Relaxed structures from a DFT study of a regular O atom near the interface of amorphous HfO2 on amorphous InGaZn4O7

They can include metastable forms and reference structures, such as a clean host or a free molecule. Learned potentials proposed many of the starting structures, and made any amorphous part.

A reaction's end (Ga11HHf40In11O157Zn44, charge +1), relaxed in r2SCAN:
264
Lattice="11 0 0 0 11 0 0 0 26.5684" pbc="T T T"
O 4.433 8.619 0.073
O 2.993 6.472 0.624
O 10.971 7.152 0.578
In 1.508 2.565 0.861
O 6.791 8.98 0.909
O 9.708 9.514 0.951
Zn 0.106 10.845 1.024
Zn 7.353 7.119 1.111
O 1.91 10.021 1.161
O 6.179 5.569 1.304
Zn 5.902 1.816 1.444
Zn 2.891 8.393 1.373
O 1.309 4.52 1.474
O 5.203 10.984 1.529
In 7.978 10.527 1.636
O 10.857 1.603 2.029
Zn 4.422 6.003 1.966
Zn 3.331 0.07 2.079
Zn 10.155 7.932 2.213
O 7.78 1.461 2.351
O 2.628 1.853 2.476
Zn 5.543 9.137 2.502
O 5.363 3.278 2.564
O 8.888 4.138 2.677
Zn 6.911 4.375 2.694
Ga 9.293 2.376 2.789
O 8.409 7.26 2.794
O 4.21 7.821 2.826
Zn 1.454 5.19 3.237
O 3.44 5.439 3.61
O 7.028 9.948 3.596
Zn 0.976 1.843 3.721
O 0.094 6.511 3.664
In 3.721 3.224 3.75
O 10.258 9.177 3.935
O 3.95 10.577 3.956
In 9.023 5.713 4.132
Zn 5.749 0.234 4.366
O 1.706 3.533 4.436
O 9.949 1.879 4.524
Zn 8.199 8.7 4.489
O 7.069 4.876 4.622
Ga 3.619 7.075 4.566
O 2.177 8.358 4.559
Zn 10.129 10.945 4.734
Ga 0.394 7.949 4.789
O 5.008 2.057 5.027
O 1.261 0.304 5.089
Ga 2.729 10.038 5.158
Zn 6.354 3.354 5.474
O 8.254 7.191 5.683
O 5.043 7.394 5.677
Zn 1.024 4.681 5.929
O 10.027 4.952 5.868
Zn 9.542 3.062 6.114
Zn 6.502 6.137 6.092
O 8.872 10.379 6.104
O 2.344 6.08 6.288
O 5.986 10.844 6.368
Ga 1.165 1.344 6.649
O 0.071 7.926 6.589
O 7.747 2.41 6.734
Zn 5.352 8.983 6.734
Zn 4.654 1.299 6.767
Ga 7.664 0.492 6.934
O 0.441 2.987 6.931
O 5.332 4.496 6.875
O 3.293 9.505 6.869
In 9.449 6.558 7.333
O 2.834 1.131 7.409
Zn 10.174 9.554 7.371
Zn 3.684 5.276 7.474
Zn 1.958 7.626 7.568
O 0.088 0.282 7.709
O 7.615 5.503 7.968
O 6.335 8.327 8.332
In 6.568 3.633 8.412
O 5.214 2.003 8.507
Ga 2.653 10.446 8.46
O 7.683 0.252 8.747
Zn 0.629 3.872 8.727
O 10.675 5.559 8.739
O 3.484 6.877 8.845
O 9.388 8.376 8.758
O 1.459 9.066 8.841
O 2.592 4.128 8.894
Zn 3.298 2.337 9.214
Ga 0.223 0.908 9.448
Zn 4.619 8.344 9.423
Zn 5.732 0.524 9.619
In 6.718 6.439 9.592
O 4.184 10.234 9.591
O 2.026 0.75 9.837
O 10.665 2.581 9.821
In 7.696 9.328 9.796
O 5.335 4.872 10.035
In 10.939 8.925 10.311
Zn 8.254 1.323 10.434
O 7.352 3.088 10.4
In 3.28 5.491 10.448
O 10.091 10.86 10.396
Ga 10.263 5.9 10.472
O 6.038 7.976 10.838
O 8.408 6.101 10.878
O 4.05 2.068 11.052
O 0.52 7.092 11.088
O 6.881 10.959 11.098
Zn 5.557 3.324 11.354
O 8.92 8.853 11.508
In 3.31 10.954 11.529
Zn 8.4 4.237 11.615
O 10.398 4.529 11.724
Zn 10.745 2.601 11.78
O 1.562 9.771 11.936
O 2.267 4.577 12.078
O 3.685 6.866 12.103
Zn 2.041 7.931 12.187
O 9.064 1.566 12.302
Zn 9.406 10.599 12.267
Zn 2.712 2.648 12.386
Zn 8.268 7.369 12.535
Ga 5.149 7.922 12.53
O 4.686 9.701 12.595
Zn 6.359 10.74 12.947
O 0.996 1.788 12.98
Zn 0.57 5.415 13.053
O 5.116 3.976 13.159
O 6.507 7.015 13.414
O 3.686 0.887 13.479
O 8.159 4.069 13.541
Zn 3.464 5.088 13.624
Zn 1.023 10.834 13.692
O 6.515 1.578 13.785
O 1.354 7.096 13.796
Ga 8.246 2.236 13.87
Zn 6.459 5.067 13.919
O 9.504 6.646 13.871
O 10.182 9.939 13.918
Zn 10.706 8.085 14.342
O 7.133 9.553 14.302
O 2.929 3.173 14.378
O 10.925 4.243 14.625
Zn 4.044 10.222 14.623
Hf 4.775 2.187 14.669
O 4.465 8.195 14.781
O 2.133 9.703 14.904
Hf 1.116 2.66 14.985
O 9.301 1.481 15.181
Hf 9.246 5.213 15.29
O 3.073 5.731 15.446
Hf 2.531 7.689 15.433
Hf 8.71 10.268 15.4
Hf 6.469 7.807 15.53
O 0.935 0.832 15.636
O 7.223 5.842 15.576
O 4.748 0.669 16.046
O 5.078 3.738 16.03
O 8.176 3.693 16.184
O 0.588 7.938 16.188
O 8.418 8.304 16.161
O 7.509 0.444 16.539
O 10.172 9.967 16.733
O 1.853 3.257 16.803
Hf 1.251 10.246 16.879
O 5.373 6.551 17.015
O 5.848 9.086 17.025
Hf 3.359 4.618 17.139
O 9.733 5.983 17.077
Hf 8.742 2.02 17.205
O 2.839 8.772 17.21
Hf 6.56 4.626 17.279
Hf 10.068 7.968 17.52
Hf 5.841 0.049 17.68
O 10.285 3.477 18.009
O 1.932 0.628 18.124
Hf 4.422 7.928 18.158
O 10.186 1.019 18.311
O 7.254 2.844 18.302
O 2.943 6.235 18.311
Hf 0.94 2.272 18.518
O 4.89 4.258 18.48
O 7.663 5.75 18.717
O 0.285 9.321 18.743
O 7.545 0.269 19.002
O 8.672 8.593 19.03
O 4.744 9.847 19.03
Hf 9.651 5.058 19.123
O 5.131 1.477 19.221
O 2.332 3.809 19.187
O 0.191 6.661 19.166
Hf 9.411 10.604 19.566
O 5.462 7.26 19.8
Hf 7.505 7.31 20.012
Hf 4.211 3.258 20.094
Hf 1.833 5.683 20.068
Hf 7.242 2.001 20.295
O 8.686 3.622 20.339
O 0.656 2.027 20.536
Hf 1.125 8.896 20.48
Hf 4.421 -0.001 20.601
O 10.962 4.652 20.729
O 2.715 7.58 20.663
O 2.463 10.369 20.702
O 9.012 1.124 20.837
O 8.968 6.37 20.908
O 5.94 3.45 21.085
O 10.95 10.453 21.104
O 3.405 1.71 21.213
O 3.538 4.94 21.207
O 6.244 0.525 21.439
O 8.567 9.676 21.483
Hf 10.013 2.76 21.579
H 8.647 8.721 21.608
Hf 4.729 7.48 21.702
Hf 1.64 0.831 21.909
O 10.98 7.986 22.03
O 6.819 8.066 21.964
O 4.755 9.5 21.977
O 1.4 5.908 22.322
Hf 10.229 5.909 22.433
O 5.844 5.974 22.588
O 7.894 2.599 22.661
Hf 6.692 10.089 22.76
O 1.733 3.131 22.92
O 10.855 1.165 23.022
Hf 6.56 4.115 22.956
Hf 10.096 10.067 23.026
Hf 2.905 4.617 23.132
O 1.463 9.747 23.108
O 10.332 3.966 23.205
O 8.34 5.545 23.428
O 3.589 7.295 23.353
Hf 1.557 7.688 23.468
O 4.646 3.521 23.611
O 8.36 10.991 23.625
O 2.445 0.927 23.846
O 8.879 8.389 23.814
Hf 7.184 7.131 24.067
O 5.778 0.615 24.229
Hf 0.532 2.505 24.548
O 10.97 6.783 24.488
O 6.114 8.914 24.459
Hf 7.759 1.57 24.713
O 2.451 5.693 24.82
Hf 4.101 1.908 24.854
O 7.211 3.651 24.949
Zn 9.162 4.211 24.894
O 10.79 9.794 24.965
O 9.552 2.161 25.161
O 5.656 6.138 25.197
Hf 1.896 10.434 25.163
O 2.178 8.395 25.278
Hf 3.949 7.14 25.443
O 2.436 2.968 25.561
O 0.008 4.166 25.737
Hf 9.858 8.138 25.689
O 3.744 0.086 25.826
O 8.2 7.019 25.901
O 0.845 0.979 26.081
Hf 5.61 10.196 26.066
O 7.318 0.413 26.346
Zn 5.946 4.441 26.255
O 5.182 2.624 26.359
Hf 1.117 5.695 26.408

A reaction's end (Ga11HHf40In11O157Zn44, charge +1), relaxed in r2SCAN:
264
Lattice="11 0 0 0 11 0 0 0 26.5684" pbc="T T T"
O 4.352 8.578 0.093
O 10.938 7.09 0.501
O 2.94 6.425 0.652
In 1.525 2.453 0.868
O 6.736 8.939 0.915
O 9.697 9.467 0.861
Zn 7.336 7.092 1.111
Zn 0.135 10.755 1.07
O 6.17 5.536 1.328
Zn 5.88 1.765 1.448
O 1.852 9.928 1.446
O 1.282 4.422 1.477
Zn 2.862 8.334 1.457
O 5.159 10.947 1.528
In 7.967 10.479 1.588
O 10.873 1.546 2.022
Zn 4.426 5.994 1.988
Zn 3.315 0.007 2.164
Zn 10.165 7.893 2.157
O 7.803 1.417 2.305
O 2.644 1.817 2.5
Zn 5.531 9.114 2.538
O 5.403 3.226 2.589
O 8.908 4.104 2.663
Zn 6.934 4.342 2.699
Ga 9.305 2.338 2.766
O 8.427 7.235 2.769
O 4.219 7.779 2.868
Zn 1.465 5.147 3.223
O 3.445 5.397 3.611
O 0.12 6.504 3.619
O 7.045 9.934 3.58
Zn 0.983 1.822 3.729
In 3.744 3.196 3.758
O 10.259 9.166 3.892
O 3.999 10.547 4.01
In 9.049 5.695 4.113
Zn 5.793 0.225 4.384
O 1.723 3.508 4.44
O 9.967 1.865 4.509
Zn 8.222 8.686 4.463
O 7.102 4.861 4.621
Ga 3.603 7.018 4.623
O 2.19 8.342 4.568
Zn 10.147 10.926 4.72
Ga 0.401 7.948 4.751
O 5.038 2.043 5.037
O 1.276 0.281 5.096
Ga 2.744 10.014 5.176
Zn 6.382 3.343 5.478
O 8.284 7.183 5.66
O 5.06 7.37 5.693
O 10.066 4.954 5.849
Zn 1.062 4.68 5.92
Zn 9.574 3.061 6.101
Zn 6.534 6.129 6.086
O 8.9 10.371 6.099
O 2.402 6.089 6.248
O 6.02 10.832 6.379
Ga 1.188 1.342 6.645
O 0.099 7.927 6.561
O 7.783 2.408 6.728
Zn 5.378 8.97 6.73
Zn 4.688 1.286 6.775
Ga 7.702 0.489 6.935
O 0.474 2.992 6.924
O 5.359 4.493 6.871
O 3.306 9.475 6.887
In 9.476 6.568 7.317
O 2.861 1.118 7.394
Zn 10.216 9.558 7.369
Zn 3.723 5.294 7.479
Zn 2.001 7.666 7.54
O 0.09 0.307 7.707
O 7.639 5.517 7.959
O 6.36 8.336 8.335
In 6.596 3.645 8.412
O 5.241 2.013 8.504
Ga 2.677 10.457 8.467
O 7.71 0.266 8.749
Zn 0.655 3.884 8.718
O 10.701 5.57 8.721
O 9.411 8.387 8.75
O 3.5 6.901 8.834
O 1.457 9.096 8.824
O 2.619 4.15 8.878
Zn 3.328 2.36 9.203
Ga 0.245 0.93 9.444
Zn 4.645 8.362 9.433
Zn 5.762 0.544 9.628
In 6.744 6.462 9.587
O 4.208 10.254 9.593
O 2.052 0.782 9.827
O 10.684 2.603 9.815
In 7.718 9.345 9.796
O 5.357 4.897 10.025
In 10.953 8.95 10.309
Zn 8.288 1.35 10.431
O 7.377 3.113 10.402
In 3.302 5.516 10.441
O 10.112 10.892 10.399
Ga 10.29 5.92 10.453
O 6.065 8.003 10.843
O 8.436 6.124 10.864
O 4.081 2.106 11.039
O 0.547 7.113 11.065
O 6.919 10.988 11.103
Zn 5.583 3.36 11.359
O 8.953 8.875 11.501
In 3.336 10.998 11.525
Zn 8.422 4.267 11.62
O 10.419 4.556 11.714
Zn 10.77 2.63 11.774
O 1.591 9.803 11.916
O 2.293 4.606 12.069
O 3.721 6.9 12.091
Zn 2.072 7.961 12.154
O 9.088 1.601 12.311
Zn 9.415 10.628 12.265
Zn 2.749 2.68 12.39
Zn 8.304 7.386 12.521
Ga 5.177 7.966 12.55
O 4.721 9.755 12.584
O 1.027 1.826 12.97
Zn 0.573 5.453 13.047
Zn 6.389 10.796 12.953
O 5.14 4.023 13.165
O 6.554 7.056 13.409
O 3.722 0.958 13.465
O 8.171 4.109 13.548
Zn 3.478 5.136 13.613
Zn 1.045 10.875 13.672
O 6.536 1.629 13.795
O 1.395 7.122 13.759
Ga 8.269 2.275 13.876
Zn 6.473 5.114 13.948
O 9.546 6.666 13.854
O 10.212 9.979 13.908
Zn 10.739 8.116 14.314
O 7.178 9.616 14.308
O 2.951 3.23 14.39
O 10.934 4.268 14.613
Zn 4.079 10.282 14.591
Hf 4.802 2.264 14.681
O 4.526 8.231 14.727
O 2.179 9.747 14.865
Hf 1.136 2.698 14.976
O 9.314 1.54 15.205
Hf 9.256 5.239 15.282
Hf 2.587 7.733 15.385
Hf 8.765 10.327 15.412
O 3.111 5.776 15.451
Hf 6.528 7.872 15.514
O 0.961 0.871 15.617
O 7.243 5.905 15.589
O 4.751 0.717 16.03
O 5.099 3.793 16.068
O 0.642 7.95 16.133
O 8.477 8.347 16.126
O 8.159 3.757 16.216
O 7.53 0.477 16.563
O 10.24 9.995 16.717
O 1.837 3.321 16.809
Hf 1.308 10.263 16.844
O 5.398 6.593 17.026
O 5.884 9.13 17.019
Hf 3.371 4.671 17.143
O 9.745 5.997 17.061
Hf 8.715 2.087 17.236
O 2.922 8.786 17.15
Hf 6.592 4.75 17.359
Hf 10.132 7.966 17.481
Hf 5.827 0.093 17.658
O 1.926 0.672 18.095
O 10.236 3.514 18.07
Hf 4.48 7.966 18.162
O 10.139 1.042 18.325
O 7.268 2.937 18.37
O 2.959 6.27 18.363
Hf 0.908 2.297 18.488
O 4.89 4.328 18.51
O 0.492 9.241 18.629
O 7.695 5.893 18.816
O 8.786 8.656 18.943
O 7.464 0.333 19.023
O 4.713 9.918 18.991
O 5.104 1.543 19.227
O 2.297 3.83 19.207
Hf 9.585 5.101 19.17
O 0.142 6.623 19.175
Hf 9.293 10.622 19.572
O 5.572 7.417 19.832
Hf 4.178 3.294 20.09
Hf 1.775 5.688 20.076
Hf 7.627 7.625 20.231
Hf 7.182 2.046 20.345
Hf 1.195 8.998 20.414
O 0.627 2.031 20.504
O 8.618 3.684 20.459
Hf 4.415 0.046 20.586
O 2.446 10.476 20.624
O 2.647 7.574 20.731
O 10.909 4.628 20.783
O 8.946 1.146 20.868
O 9.05 6.503 21.027
O 10.857 10.435 21.013
O 5.871 3.466 21.134
O 3.377 1.756 21.223
O 3.497 4.979 21.241
H 10.119 7.614 21.333
O 8.345 9.541 21.297
O 6.188 0.542 21.47
Hf 10 2.727 21.551
Hf 4.683 7.376 21.688
Hf 1.603 0.871 21.882
O 10.861 8.03 21.88
O 4.724 9.448 21.881
O 6.714 7.957 22.119
O 1.323 5.879 22.336
Hf 10.164 5.72 22.594
O 7.771 2.537 22.716
O 5.736 5.894 22.651
Hf 6.635 9.991 22.683
O 1.624 3.088 22.915
O 1.488 9.642 22.931
Hf 9.887 9.987 22.859
O 10.804 1.109 22.991
Hf 6.474 4.065 23.025
Hf 2.834 4.555 23.145
O 10.22 3.841 23.257
O 3.551 7.282 23.375
Hf 1.542 7.661 23.41
O 8.239 5.45 23.499
O 8.26 10.929 23.56
O 4.547 3.471 23.655
O 2.429 0.875 23.779
O 8.803 8.328 23.777
Hf 7.095 7.092 24.102
O 5.677 0.619 24.281
O 10.894 6.741 24.372
O 6.062 8.902 24.478
Hf 0.418 2.431 24.569
Hf 7.68 1.5 24.681
O 2.392 5.636 24.828
O 10.744 9.723 24.758
Hf 4.042 1.841 24.885
O 7.117 3.561 25.035
Zn 9.038 4.126 25.025
Hf 1.815 10.388 25.009
O 9.475 2.071 25.198
O 2.09 8.36 25.236
O 5.584 6.101 25.254
O 2.309 2.908 25.543
Hf 3.873 7.101 25.468
Hf 9.827 8.118 25.619
O 10.897 4.135 25.732
O 3.618 0.007 25.826
O 8.177 7.004 25.901
O 0.801 0.853 26.052
Hf 5.526 10.154 26.077
O 7.248 0.357 26.33
Zn 5.846 4.388 26.316
O 5.021 2.603 26.429
Hf 1.08 5.597 26.436

A reaction's end (Ga11HHf40In11O157Zn44, charge +1), relaxed in r2SCAN:
264
Lattice="11 0 0 0 11 0 0 0 26.5684" pbc="T T T"
O 4.405 8.572 0.096
O 10.918 7.093 0.554
O 2.975 6.381 0.658
O 9.709 9.489 0.814
In 1.399 2.534 0.853
O 6.771 8.945 0.928
Zn 7.348 7.084 1.102
O 1.913 9.977 1.138
Zn 0.102 10.795 1.098
O 6.176 5.535 1.308
Zn 5.884 1.772 1.432
Zn 2.881 8.332 1.402
O 1.242 4.482 1.507
O 5.17 10.949 1.524
In 7.981 10.487 1.608
O 10.817 1.55 2.046
Zn 4.43 5.97 1.996
Zn 3.311 0.057 2.092
Zn 10.137 7.892 2.17
O 7.77 1.42 2.329
O 2.58 1.833 2.457
O 5.349 3.247 2.536
Zn 5.526 9.111 2.521
O 8.872 4.112 2.684
Zn 6.896 4.346 2.704
Ga 9.26 2.349 2.806
O 8.403 7.25 2.783
O 4.196 7.79 2.848
Zn 1.455 5.182 3.245
O 3.438 5.408 3.625
O 0.09 6.513 3.649
O 7.021 9.94 3.584
Zn 0.958 1.843 3.729
In 3.707 3.192 3.727
O 10.252 9.192 3.871
O 3.942 10.585 3.961
In 9.018 5.706 4.127
Zn 5.75 0.232 4.36
O 1.704 3.517 4.446
O 9.939 1.88 4.534
O 2.166 8.366 4.542
Zn 8.194 8.704 4.484
O 7.061 4.88 4.618
Ga 3.585 7.04 4.611
Zn 10.129 10.94 4.735
Ga 0.379 7.967 4.757
O 5.013 2.06 5.014
O 1.247 0.298 5.09
Ga 2.721 10.036 5.16
Zn 6.348 3.363 5.485
O 8.259 7.196 5.67
O 5.039 7.397 5.681
Zn 1.036 4.697 5.922
O 10.036 4.968 5.863
Zn 9.547 3.078 6.123
Zn 6.504 6.148 6.092
O 8.87 10.371 6.095
O 2.373 6.112 6.248
O 5.989 10.85 6.361
Ga 1.166 1.365 6.639
O 0.074 7.951 6.562
O 7.752 2.421 6.726
Zn 5.354 8.988 6.734
Zn 4.663 1.311 6.76
Ga 7.672 0.501 6.924
O 0.453 3.013 6.929
O 5.333 4.514 6.874
O 3.283 9.497 6.869
In 9.453 6.585 7.328
O 2.839 1.136 7.383
Zn 10.195 9.579 7.379
Zn 3.694 5.311 7.478
Zn 1.975 7.68 7.543
O 0.06 0.333 7.697
O 7.617 5.533 7.966
O 6.339 8.351 8.335
In 6.568 3.665 8.417
O 5.217 2.028 8.493
Ga 2.658 10.475 8.457
O 7.687 0.278 8.738
Zn 0.635 3.903 8.724
O 10.684 5.591 8.731
O 3.474 6.918 8.835
O 9.394 8.399 8.752
O 1.433 9.117 8.815
O 2.599 4.165 8.877
Zn 3.307 2.375 9.204
Ga 0.225 0.947 9.438
Zn 4.628 8.372 9.437
Zn 5.74 0.555 9.614
In 6.731 6.473 9.601
O 4.187 10.265 9.582
O 2.032 0.795 9.818
O 10.67 2.619 9.819
In 7.702 9.358 9.797
O 5.335 4.912 10.021
In 10.943 8.961 10.316
Zn 8.261 1.371 10.423
O 7.36 3.137 10.403
In 3.279 5.531 10.442
O 10.092 10.897 10.381
Ga 10.277 5.935 10.467
O 6.046 8.015 10.846
O 8.423 6.139 10.878
O 4.064 2.117 11.035
O 6.897 0.003 11.09
O 0.539 7.128 11.074
Zn 5.566 3.374 11.36
In 3.32 0.007 11.52
O 8.932 8.885 11.503
Zn 8.408 4.286 11.637
O 10.409 4.574 11.728
Zn 10.763 2.649 11.777
O 1.577 9.817 11.921
O 2.277 4.615 12.073
O 3.704 6.909 12.093
Zn 2.062 7.978 12.175
Zn 9.406 10.648 12.244
O 9.075 1.621 12.291
Zn 2.738 2.691 12.398
Zn 8.292 7.402 12.547
Ga 5.163 7.97 12.557
O 4.699 9.757 12.58
Zn 6.367 10.8 12.938
O 1.011 1.846 12.982
Zn 0.556 5.478 13.068
O 5.136 4.033 13.16
O 6.532 7.048 13.418
O 3.704 0.963 13.456
O 8.174 4.128 13.566
Zn 3.482 5.154 13.597
Zn 1.04 10.893 13.692
O 6.533 1.634 13.777
O 1.379 7.15 13.782
Ga 8.263 2.295 13.86
O 9.542 6.687 13.881
O 10.204 10.003 13.88
Zn 6.473 5.105 13.979
Zn 10.734 8.151 14.327
O 7.147 9.61 14.284
O 2.949 3.236 14.4
O 10.932 4.301 14.643
Zn 4.068 10.288 14.599
Hf 4.8 2.255 14.673
O 4.503 8.243 14.737
O 2.169 9.763 14.895
Hf 1.133 2.722 14.986
O 9.307 1.551 15.181
Hf 9.277 5.284 15.345
O 3.107 5.791 15.422
Hf 2.566 7.748 15.423
Hf 8.73 10.353 15.364
Hf 6.492 7.867 15.523
O 0.968 0.897 15.634
O 7.256 5.918 15.612
O 4.756 0.708 16.021
O 5.112 3.79 16.032
O 8.459 8.369 16.105
O 8.199 3.785 16.242
O 0.629 7.985 16.164
O 7.517 0.491 16.532
O 10.223 10.036 16.638
O 1.841 3.341 16.819
Hf 1.289 10.301 16.876
O 5.362 6.576 17.018
O 5.864 9.112 17.021
Hf 3.398 4.66 17.09
O 9.807 6.051 17.137
Hf 8.727 2.081 17.22
O 2.878 8.787 17.209
Hf 6.601 4.736 17.372
Hf 10.067 8.062 17.456
Hf 5.838 0.076 17.657
O 1.94 0.701 18.115
O 10.248 3.538 18.069
Hf 4.451 7.93 18.197
O 10.153 1.058 18.305
O 7.238 2.87 18.333
O 2.962 6.225 18.315
Hf 0.91 2.326 18.505
O 4.886 4.286 18.495
O 0.285 9.418 18.68
O 7.672 5.83 18.762
O 8.719 8.672 18.909
O 7.507 0.284 18.994
O 4.711 9.885 18.98
O 5.084 1.496 19.207
Hf 9.554 5.113 19.193
O 2.309 3.795 19.254
O 0.304 6.862 19.36
Hf 9.376 10.604 19.558
O 5.61 7.423 19.841
Hf 4.202 3.245 20.074
Hf 1.845 5.673 20.081
Hf 7.203 1.974 20.3
Hf 7.642 7.683 20.283
O 8.627 3.636 20.384
Hf 1.076 8.757 20.385
O 0.609 2.023 20.52
O 2.769 7.566 20.61
O 2.378 10.339 20.644
Hf 4.336 10.983 20.554
O 10.921 4.674 20.748
O 8.978 1.103 20.851
O 8.986 6.431 20.95
O 5.899 3.394 21.119
O 10.921 10.344 21.108
O 3.348 1.693 21.206
O 3.585 5.008 21.215
O 8.372 9.497 21.279
O 6.152 0.486 21.41
Hf 9.975 2.742 21.585
Hf 4.678 7.332 21.678
Hf 1.57 0.823 21.844
O 4.61 9.455 21.97
O 0.046 8.012 22.114
O 6.67 8.019 22.15
O 1.401 5.89 22.333
Hf 10.207 5.873 22.476
O 5.796 5.872 22.609
O 7.865 2.519 22.678
Hf 6.546 10.052 22.747
H 3.075 9.553 22.775
Hf 9.817 9.865 22.805
O 10.802 1.139 22.937
O 1.744 3.128 22.925
Hf 6.55 4.049 22.98
Hf 2.919 4.606 23.132
O 2.142 9.555 23.115
O 10.317 3.925 23.219
O 8.287 5.464 23.441
O 3.589 7.227 23.4
O 4.622 3.469 23.637
Hf 1.527 7.59 23.567
O 8.255 10.864 23.586
O 8.847 8.246 23.766
O 2.248 0.902 23.889
Hf 7.115 7.062 24.072
O 5.726 0.56 24.212
Hf 0.535 2.372 24.506
O 10.904 6.632 24.507
O 6.084 8.87 24.516
O 10.965 9.542 24.554
Hf 7.742 1.5 24.679
O 2.407 5.638 24.829
Hf 4.041 1.871 24.853
Zn 9.169 4.113 24.911
O 7.207 3.564 24.982
O 9.543 2.047 25.117
O 5.628 6.059 25.228
Hf 1.906 10.342 25.261
O 2.1 8.258 25.414
Hf 3.928 7.07 25.494
O 2.403 2.878 25.604
Hf 9.856 8.088 25.622
O 3.73 0.023 25.79
O 0.008 4.036 25.777
O 8.194 7.013 25.898
O 0.779 0.852 26.091
Hf 5.598 10.144 26.073
O 7.297 0.364 26.328
O 5.139 2.559 26.346
Zn 5.931 4.367 26.279
Hf 1.076 5.626 26.422
